Relaxed structures from a DFT study of interstitial Mg at the threading edge (a-type) dislocation in GaN (P63mc)

They can include metastable forms and reference structures, such as a clean host or a free molecule. Learned potentials proposed many of the starting structures, and made any amorphous part.

The defect in the dipole's cell (Ga340MgN340, charge +2), relaxed in r2SCAN:
681
Lattice="27.1054 0 -0.0001 1.511 27.6512 -0.0001 0 0 10.3674" pbc="T T T"
Ga 2.557 1.938 0.001
Ga 9.423 1.947 0.001
Ga 5.994 2.11 0.002
Ga 4.133 4.705 0.014
Ga 7.852 4.723 0.015
Ga 1.942 7.345 0.004
Ga 10.045 7.395 0.004
Ga 4.793 7.803 0.006
Ga 7.201 7.823 0.007
Ga 27.195 10.037 0.001
Ga 11.896 10.124 0.001
Ga 3 10.389 0.006
Ga 8.982 10.432 0.006
Ga 5.99 10.632 0.008
Ga 10.528 13.125 -0.001
Ga 4.448 13.287 0.004
Ga 7.521 13.308 0.005
Ga 2.903 15.979 -0.001
Ga 9.046 16.022 0
Ga 5.973 16.067 0.001
Ga 7.506 18.824 -0.001
Ga 21.024 20.395 0.356
N 19.523 7.007 1.948
N 22.735 7.029 1.949
N 17.974 9.812 1.939
N 21.078 9.778 1.938
N 14.899 9.945 1.943
N 24.174 9.855 1.94
N 27.218 10.046 1.944
N 11.868 10.135 1.946
N 3.038 10.374 1.933
N 8.939 10.417 1.933
N 5.987 10.658 1.92
N 19.524 12.558 1.928
N 22.574 12.58 1.928
N 16.498 12.695 1.935
N 25.586 12.768 1.935
N 13.503 12.904 1.94
N 1.438 13.061 1.936
N 10.53 13.131 1.938
N 4.437 13.296 1.934
N 7.527 13.317 1.934
N 21.036 15.287 1.905
N 18.04 15.421 1.926
N 24.026 15.467 1.926
N 15.074 15.672 1.936
N 26.98 15.774 1.935
N 12.081 15.874 1.938
N 2.889 15.99 1.937
N 9.056 16.032 1.938
N 5.971 16.071 1.939
N 19.578 18.08 1.91
N 22.478 18.102 1.908
N 16.674 18.428 1.932
N 25.378 18.49 1.931
N 13.664 18.618 1.939
N 1.301 18.697 1.938
N 4.392 18.806 1.942
N 7.509 18.826 1.942
N 10.612 18.76 1.941
N 2.714 21.497 1.949
N 9.101 21.548 1.949
N 12.276 21.458 1.949
N 5.909 21.563 1.949
N 19.52 1.523 1.959
N 16.189 1.584 1.964
N 22.859 1.572 1.963
N 26.255 1.733 1.962
N 12.811 1.75 1.963
N 2.565 1.92 1.967
N 9.415 1.934 1.968
N 5.994 2.096 1.978
N 17.88 4.274 1.956
N 21.163 4.261 1.956
N 24.473 4.336 1.959
N 14.583 4.37 1.96
N 0.735 4.498 1.966
N 11.235 4.535 1.966
N 4.173 4.712 1.983
N 7.811 4.731 1.983
N 16.318 7.07 1.95
N 25.963 7.142 1.953
N 13.109 7.207 1.954
N 2.111 7.357 1.959
N 9.871 7.408 1.96
N 5.208 7.8 1.95
N 6.783 7.811 1.951
N 18.502 21.145 1.962
N 23.547 21.171 1.962
N 15.422 21.31 1.951
N 26.645 21.356 1.951
N 17.479 23.883 1.971
N 24.589 23.901 1.97
N 14.105 24.076 1.958
N 27.985 24.098 1.958
N 4.213 24.239 1.956
N 10.791 24.225 1.957
N 7.506 24.283 1.956
N 19.346 26.445 1.971
N 22.716 26.446 1.971
N 15.925 26.641 1.962
N 26.154 26.643 1.962
N 2.454 26.828 1.961
N 12.541 26.827 1.961
N 5.835 26.981 1.964
N 9.174 26.981 1.965
N 21.029 23.584 2.062
Ga 19.762 19.873 2.526
Ga 22.29 19.896 2.524
Ga 17.852 0.654 2.587
Ga 21.188 0.654 2.587
Ga 14.472 0.824 2.591
Ga 24.583 0.823 2.591
Ga 0.886 1.005 2.593
Ga 11.085 1.006 2.593
Ga 4.306 1.172 2.593
Ga 7.68 1.173 2.593
Ga 16.221 3.428 2.589
Ga 19.519 3.367 2.587
Ga 22.824 3.414 2.589
Ga 12.887 3.582 2.593
Ga 26.176 3.561 2.593
Ga 2.473 3.743 2.602
Ga 9.505 3.759 2.601
Ga 5.994 3.954 2.609
Ga 17.909 6.114 2.588
Ga 21.132 6.1 2.587
Ga 14.688 6.208 2.589
Ga 24.368 6.171 2.589
Ga 0.519 6.322 2.59
Ga 11.455 6.365 2.59
Ga 3.8 6.507 2.604
Ga 8.19 6.529 2.604
Ga 19.519 8.843 2.588
Ga 16.402 8.909 2.59
Ga 22.647 8.864 2.589
Ga 13.325 9.049 2.593
Ga 25.752 8.977 2.593
Ga 1.694 9.183 2.602
Ga 10.296 9.242 2.602
Ga 4.605 9.576 2.602
Ga 7.384 9.595 2.601
Ga 17.978 11.643 2.587
Ga 21.055 11.605 2.586
Ga 24.129 11.687 2.588
Ga 14.943 11.79 2.589
Ga 27.15 11.893 2.592
Ga 11.946 11.993 2.592
Ga 3.005 12.21 2.595
Ga 8.976 12.254 2.596
Ga 5.988 12.433 2.6
Ga 19.508 14.371 2.582
Ga 22.575 14.393 2.582
Ga 16.489 14.528 2.586
Ga 25.588 14.601 2.587
Ga 13.516 14.757 2.587
Ga 1.442 14.9 2.589
Ga 10.527 14.971 2.59
Ga 4.448 15.111 2.595
Ga 7.508 15.133 2.595
Ga 21.035 17.059 2.585
Ga 18.028 17.233 2.586
Ga 24.038 17.28 2.585
Ga 15.105 17.522 2.583
Ga 26.957 17.616 2.584
Ga 12.099 17.716 2.588
Ga 2.874 17.818 2.59
Ga 5.956 17.898 2.591
Ga 9.047 17.861 2.59
Ga 16.888 20.259 2.605
Ga 25.171 20.315 2.605
Ga 1.166 20.525 2.591
Ga 13.804 20.453 2.589
Ga 4.328 20.636 2.589
Ga 10.667 20.593 2.588
Ga 7.503 20.657 2.588
Ga 19.151 22.929 2.595
Ga 22.911 22.95 2.595
Ga 15.731 23.131 2.583
Ga 26.346 23.173 2.583
Ga 2.581 23.325 2.586
Ga 12.412 23.289 2.585
Ga 5.87 23.395 2.587
Ga 9.136 23.381 2.587
Ga 21.03 25.494 2.591
Ga 17.591 25.717 2.586
Ga 24.478 25.732 2.586
Ga 14.195 25.905 2.589
Ga 27.894 25.923 2.589
Ga 4.172 26.073 2.589
Ga 7.505 26.119 2.589
Ga 10.83 26.06 2.589
N 20.233 19.879 4.439
N 21.823 19.892 4.439
N 19.518 3.391 4.549
N 22.83 3.442 4.55
N 17.909 6.124 4.541
N 21.129 6.111 4.541
N 14.7 6.214 4.542
N 24.356 6.182 4.542
N 0.468 6.323 4.541
N 11.509 6.361 4.542
N 3.635 6.503 4.54
N 8.358 6.523 4.54
N 19.516 8.841 4.532
N 16.399 8.902 4.533
N 22.646 8.861 4.532
N 13.329 9.034 4.535
N 25.75 8.966 4.534
N 1.682 9.162 4.539
N 10.311 9.216 4.54
N 4.566 9.552 4.516
N 7.427 9.571 4.516
N 17.968 11.629 4.526
N 21.057 11.595 4.525
N 24.142 11.672 4.526
N 14.931 11.773 4.53
N 27.166 11.874 4.532
N 11.931 11.966 4.535
N 3.015 12.187 4.527
N 8.968 12.23 4.528
N 5.989 12.392 4.519
N 19.502 14.353 4.514
N 22.586 14.375 4.514
N 16.486 14.52 4.524
N 25.596 14.592 4.524
N 13.505 14.733 4.531
N 1.454 14.881 4.528
N 10.514 14.949 4.531
N 4.456 15.087 4.527
N 7.499 15.108 4.528
N 21.038 17.027 4.498
N 18.074 17.247 4.511
N 23.997 17.293 4.511
N 15.127 17.505 4.528
N 26.939 17.602 4.527
N 12.103 17.699 4.533
N 2.868 17.804 4.531
N 9.043 17.846 4.533
N 5.952 17.885 4.533
N 24.978 20.296 4.55
N 13.868 20.443 4.543
N 28.21 20.518 4.543
N 4.309 20.635 4.541
N 10.684 20.588 4.541
N 7.501 20.656 4.54
N 26.327 23.177 4.549
N 2.572 23.338 4.547
N 12.419 23.298 4.548
N 5.867 23.408 4.546
N 9.137 23.393 4.547
N 17.843 0.692 4.555
N 21.197 0.694 4.555
N 14.464 0.855 4.554
N 24.59 0.859 4.553
N 0.894 1.044 4.556
N 11.076 1.04 4.557
N 4.314 1.216 4.563
N 7.672 1.214 4.563
N 16.214 3.452 4.55
N 12.882 3.607 4.553
N 26.182 3.591 4.553
N 2.481 3.782 4.565
N 9.498 3.794 4.566
N 5.994 4.033 4.584
N 17.086 20.239 4.55
N 19.175 22.934 4.58
N 22.89 22.957 4.58
N 15.751 23.132 4.55
N 21.031 25.57 4.582
N 17.589 25.741 4.555
N 24.48 25.76 4.555
N 14.193 25.928 4.553
N 27.895 25.952 4.553
N 4.176 26.103 4.554
N 7.504 26.144 4.553
N 10.825 26.087 4.554
Ga 19.519 1.542 5.181
Ga 16.191 1.605 5.18
Ga 22.855 1.597 5.18
Ga 12.82 1.766 5.182
Ga 26.245 1.753 5.182
Ga 2.555 1.934 5.184
Ga 9.424 1.944 5.184
Ga 5.994 2.107 5.186
Ga 17.883 4.285 5.178
Ga 21.159 4.274 5.178
Ga 24.459 4.349 5.179
Ga 14.596 4.378 5.179
Ga 0.706 4.499 5.182
Ga 11.265 4.533 5.182
Ga 4.132 4.705 5.198
Ga 7.853 4.722 5.198
Ga 19.521 7.009 5.177
Ga 22.717 7.032 5.177
Ga 16.334 7.07 5.177
Ga 25.908 7.143 5.179
Ga 13.166 7.204 5.178
Ga 1.94 7.347 5.188
Ga 10.046 7.395 5.188
Ga 4.792 7.804 5.19
Ga 7.201 7.823 5.19
Ga 17.973 9.804 5.178
Ga 21.072 9.772 5.178
Ga 24.163 9.849 5.181
Ga 14.91 9.937 5.179
Ga 27.191 10.043 5.185
Ga 11.897 10.127 5.185
Ga 2.999 10.392 5.189
Ga 8.983 10.434 5.19
Ga 5.99 10.633 5.192
Ga 19.518 12.545 5.178
Ga 22.578 12.567 5.179
Ga 16.494 12.687 5.177
Ga 25.588 12.763 5.179
Ga 13.499 12.89 5.18
Ga 1.441 13.06 5.182
Ga 10.53 13.127 5.183
Ga 4.446 13.289 5.188
Ga 7.521 13.31 5.189
Ga 21.037 15.262 5.185
Ga 18.046 15.417 5.175
Ga 24.022 15.465 5.176
Ga 15.069 15.657 5.178
Ga 26.986 15.766 5.179
Ga 12.076 15.861 5.181
Ga 2.896 15.982 5.183
Ga 9.049 16.024 5.184
Ga 5.97 16.068 5.185
Ga 19.636 18.1 5.178
Ga 22.423 18.121 5.178
Ga 16.707 18.407 5.186
Ga 25.349 18.473 5.187
Ga 13.683 18.602 5.182
Ga 1.284 18.687 5.183
Ga 4.384 18.804 5.183
Ga 7.507 18.823 5.183
Ga 10.616 18.751 5.183
Ga 18.792 21.128 5.19
Ga 23.265 21.155 5.19
Ga 15.528 21.297 5.177
Ga 26.542 21.349 5.178
Ga 2.677 21.5 5.179
Ga 12.313 21.455 5.179
Ga 5.899 21.567 5.18
Ga 9.109 21.55 5.18
Ga 21.03 23.694 5.221
Ga 17.499 23.9 5.187
Ga 24.57 23.923 5.187
Ga 14.122 24.085 5.18
Ga 27.967 24.113 5.18
Ga 10.797 24.235 5.18
Ga 4.206 24.253 5.18
Ga 7.505 24.292 5.18
Ga 19.342 26.483 5.184
Ga 22.72 26.487 5.184
Ga 15.934 26.661 5.183
Ga 26.144 26.669 5.183
Ga 2.447 26.85 5.182
Ga 12.547 26.843 5.182
Ga 5.835 26.996 5.182
Ga 9.173 26.993 5.182
N 19.52 1.523 7.146
N 16.187 1.587 7.145
N 22.861 1.575 7.145
N 26.256 1.733 7.146
N 12.811 1.751 7.146
N 17.88 4.275 7.14
N 21.163 4.262 7.139
N 24.474 4.337 7.142
N 14.582 4.371 7.143
N 0.735 4.498 7.149
N 11.235 4.536 7.15
N 19.523 7.008 7.132
N 22.735 7.03 7.133
N 16.318 7.07 7.134
N 25.963 7.143 7.136
N 13.109 7.207 7.138
N 2.111 7.357 7.143
N 9.871 7.408 7.144
N 5.208 7.799 7.134
N 6.782 7.811 7.135
N 17.975 9.813 7.123
N 21.078 9.78 7.122
N 14.899 9.946 7.126
N 24.173 9.857 7.124
N 27.218 10.046 7.127
N 11.868 10.135 7.129
N 3.038 10.374 7.116
N 8.939 10.417 7.117
N 5.987 10.657 7.104
N 19.525 12.563 7.114
N 22.573 12.584 7.114
N 16.498 12.697 7.117
N 25.586 12.768 7.117
N 13.502 12.904 7.123
N 1.438 13.061 7.119
N 10.53 13.131 7.121
N 4.438 13.296 7.117
N 7.527 13.317 7.118
N 21.036 15.302 7.106
N 18.04 15.424 7.105
N 24.027 15.469 7.104
N 15.072 15.672 7.12
N 26.982 15.774 7.118
N 12.081 15.873 7.122
N 2.889 15.99 7.12
N 9.056 16.032 7.122
N 5.971 16.071 7.122
N 19.567 18.125 7.084
N 22.49 18.145 7.084
N 16.666 18.423 7.118
N 25.387 18.485 7.117
N 13.664 18.616 7.122
N 1.301 18.695 7.121
N 4.392 18.805 7.124
N 7.509 18.825 7.125
N 10.612 18.759 7.124
N 18.561 21.115 7.103
N 23.489 21.141 7.103
N 15.437 21.308 7.116
N 26.629 21.354 7.116
N 2.709 21.496 7.126
N 9.102 21.548 7.13
N 12.282 21.458 7.126
N 5.907 21.563 7.13
N 17.464 23.882 7.146
N 24.604 23.901 7.145
N 14.102 24.074 7.138
N 27.987 24.096 7.138
N 4.213 24.239 7.138
N 10.791 24.224 7.139
N 7.506 24.283 7.139
N 19.333 26.454 7.149
N 22.729 26.455 7.149
N 15.924 26.641 7.146
N 26.156 26.643 7.145
N 2.455 26.828 7.144
N 12.54 26.826 7.144
N 5.835 26.981 7.147
N 9.174 26.98 7.148
N 2.565 1.92 7.15
N 9.415 1.933 7.151
N 5.994 2.096 7.161
N 4.173 4.712 7.166
N 7.811 4.731 7.167
N 21.03 23.616 7.212
Ga 21.035 17.108 7.741
Ga 17.847 0.66 7.777
Ga 21.194 0.66 7.777
Ga 14.471 0.824 7.774
Ga 24.584 0.824 7.774
Ga 0.886 1.005 7.776
Ga 11.084 1.006 7.776
Ga 4.306 1.172 7.777
Ga 7.68 1.173 7.776
Ga 16.22 3.429 7.773
Ga 19.519 3.368 7.772
Ga 22.826 3.416 7.773
Ga 12.887 3.582 7.776
Ga 26.177 3.561 7.776
Ga 2.473 3.743 7.785
Ga 9.505 3.76 7.785
Ga 5.994 3.954 7.792
Ga 17.909 6.115 7.771
Ga 21.132 6.1 7.771
Ga 14.688 6.209 7.773
Ga 24.368 6.172 7.773
Ga 0.519 6.323 7.774
Ga 11.455 6.365 7.773
Ga 3.801 6.507 7.788
Ga 8.189 6.529 7.788
Ga 19.519 8.844 7.771
Ga 16.403 8.91 7.773
Ga 22.646 8.866 7.772
Ga 13.325 9.049 7.776
Ga 25.752 8.978 7.776
Ga 1.694 9.184 7.785
Ga 10.296 9.243 7.785
Ga 4.605 9.576 7.785
Ga 7.384 9.594 7.785
Ga 17.978 11.645 7.77
Ga 21.055 11.608 7.769
Ga 24.128 11.69 7.771
Ga 14.943 11.79 7.772
Ga 27.15 11.893 7.774
Ga 11.946 11.992 7.775
Ga 3.005 12.21 7.779
Ga 8.976 12.254 7.779
Ga 5.988 12.432 7.784
Ga 19.507 14.38 7.766
Ga 22.576 14.402 7.766
Ga 16.491 14.53 7.765
Ga 25.587 14.603 7.766
Ga 13.515 14.756 7.77
Ga 1.443 14.899 7.773
Ga 10.526 14.971 7.774
Ga 4.448 15.111 7.778
Ga 7.508 15.133 7.778
Ga 18.041 17.246 7.753
Ga 24.026 17.291 7.753
Ga 15.103 17.52 7.771
Ga 26.961 17.614 7.773
Ga 12.098 17.716 7.771
Ga 2.875 17.818 7.774
Ga 5.957 17.898 7.774
Ga 9.047 17.861 7.773
Ga 19.887 19.936 7.775
Ga 22.165 19.957 7.773
Ga 16.912 20.255 7.75
Ga 25.147 20.312 7.751
Ga 1.159 20.525 7.762
Ga 13.811 20.454 7.761
Ga 4.327 20.637 7.767
Ga 10.669 20.593 7.767
Ga 7.503 20.658 7.769
Ga 19.08 22.887 7.804
Ga 22.981 22.912 7.803
Ga 15.717 23.126 7.77
Ga 26.359 23.168 7.77
Ga 2.583 23.324 7.767
Ga 12.409 23.288 7.767
Ga 5.87 23.395 7.769
Ga 9.136 23.381 7.769
Ga 21.03 25.546 7.793
Ga 17.586 25.716 7.775
Ga 24.483 25.731 7.775
Ga 14.193 25.904 7.771
Ga 27.896 25.923 7.771
Ga 4.172 26.073 7.772
Ga 7.505 26.119 7.772
Ga 10.83 26.06 7.771
N 17.832 0.709 9.742
N 21.208 0.711 9.742
N 14.46 0.862 9.737
N 24.595 0.867 9.737
N 11.073 1.046 9.74
N 0.897 1.05 9.739
N 4.315 1.22 9.746
N 7.671 1.218 9.746
N 19.518 3.395 9.733
N 22.833 3.448 9.734
N 16.211 3.458 9.734
N 12.88 3.609 9.737
N 26.183 3.594 9.736
N 2.482 3.784 9.748
N 9.497 3.796 9.749
N 17.909 6.125 9.725
N 21.129 6.112 9.725
N 14.699 6.216 9.726
N 24.356 6.184 9.725
N 0.468 6.324 9.725
N 11.508 6.361 9.725
N 3.636 6.503 9.723
N 8.357 6.523 9.723
N 19.516 8.841 9.716
N 16.399 8.901 9.717
N 22.646 8.861 9.716
N 13.327 9.031 9.719
N 25.75 8.966 9.717
N 1.685 9.159 9.722
N 10.31 9.215 9.723
N 4.567 9.55 9.699
N 7.427 9.57 9.7
N 17.968 11.628 9.71
N 21.057 11.596 9.708
N 24.142 11.671 9.71
N 14.924 11.763 9.713
N 27.174 11.863 9.714
N 11.927 11.962 9.718
N 3.019 12.183 9.71
N 8.967 12.228 9.711
N 5.99 12.39 9.702
N 19.499 14.358 9.7
N 22.589 14.38 9.699
N 16.462 14.494 9.704
N 25.621 14.566 9.705
N 13.492 14.724 9.714
N 1.468 14.87 9.711
N 10.508 14.945 9.714
N 4.461 15.083 9.71
N 7.499 15.105 9.711
N 21.037 17.072 9.674
N 17.99 17.186 9.685
N 24.082 17.232 9.685
N 15.078 17.485 9.713
N 26.987 17.582 9.712
N 12.079 17.691 9.716
N 2.89 17.797 9.714
N 9.036 17.842 9.716
N 5.958 17.882 9.716
N 19.578 19.823 9.725
N 22.48 19.851 9.724
N 16.795 20.228 9.7
N 25.266 20.288 9.7
N 13.765 20.441 9.717
N 1.204 20.516 9.716
N 4.339 20.634 9.72
N 10.651 20.587 9.721
N 7.5 20.655 9.721
N 19 22.859 9.747
N 23.066 22.892 9.746
N 15.692 23.143 9.74
N 26.385 23.19 9.739
N 2.594 23.345 9.731
N 12.396 23.305 9.732
N 5.872 23.411 9.73
N 9.131 23.396 9.73
N 21.032 25.655 9.729
N 17.581 25.753 9.741
N 24.49 25.775 9.74
N 14.183 25.941 9.736
N 27.906 25.966 9.735
N 4.18 26.11 9.737
N 7.504 26.149 9.736
N 10.82 26.094 9.737
N 5.994 4.035 9.767
Ga 21.037 15.28 10.348
Ga 19.532 18.02 10.348
Ga 22.526 18.044 10.346
Mg 21.032 23.661 10.323
Ga 19.519 1.544 10.359
Ga 16.188 1.611 10.364
Ga 22.859 1.603 10.364
Ga 12.818 1.769 10.366
Ga 26.247 1.757 10.366
Ga 17.882 4.286 10.361
Ga 21.159 4.275 10.361
Ga 14.594 4.381 10.362
Ga 24.46 4.352 10.363
Ga 0.707 4.5 10.366
Ga 11.263 4.534 10.365
Ga 19.521 7.009 10.36
Ga 22.717 7.033 10.36
Ga 16.334 7.069 10.36
Ga 25.909 7.143 10.362
Ga 13.164 7.202 10.362
Ga 17.974 9.803 10.361
Ga 21.072 9.772 10.361
Ga 24.162 9.848 10.364
Ga 14.907 9.931 10.363
Ga 19.519 12.546 10.36
Ga 22.577 12.568 10.361
Ga 16.485 12.672 10.361
Ga 25.597 12.747 10.363
Ga 13.495 12.884 10.363
Ga 1.445 13.054 10.365
Ga 18.015 15.384 10.359
Ga 24.053 15.431 10.36
Ga 15.054 15.644 10.359
Ga 27.001 15.753 10.361
Ga 12.068 15.857 10.364
Ga 16.646 18.399 10.354
Ga 25.408 18.465 10.355
Ga 13.65 18.601 10.363
Ga 1.316 18.686 10.364
Ga 4.397 18.804 10.366
Ga 10.602 18.751 10.366
Ga 18.369 21.132 10.358
Ga 23.682 21.167 10.359
Ga 15.373 21.315 10.363
Ga 26.694 21.368 10.364
Ga 2.729 21.508 10.364
Ga 12.258 21.463 10.364
Ga 5.911 21.571 10.365
Ga 9.095 21.554 10.365
Ga 17.459 23.911 10.366
Ga 24.611 23.937 10.366
Ga 14.093 24.103 10.365
Ga 27.996 24.131 10.365
Ga 10.786 24.243 10.364
Ga 4.217 24.261 10.364
Ga 7.505 24.298 10.364
Ga 19.362 26.488 10.358
Ga 22.701 26.492 10.358
Ga 15.93 26.669 10.365
Ga 26.148 26.677 10.365
Ga 2.453 26.858 10.366
Ga 12.541 26.852 10.366
Ga 5.837 27.001 10.366
Ga 9.171 26.998 10.366
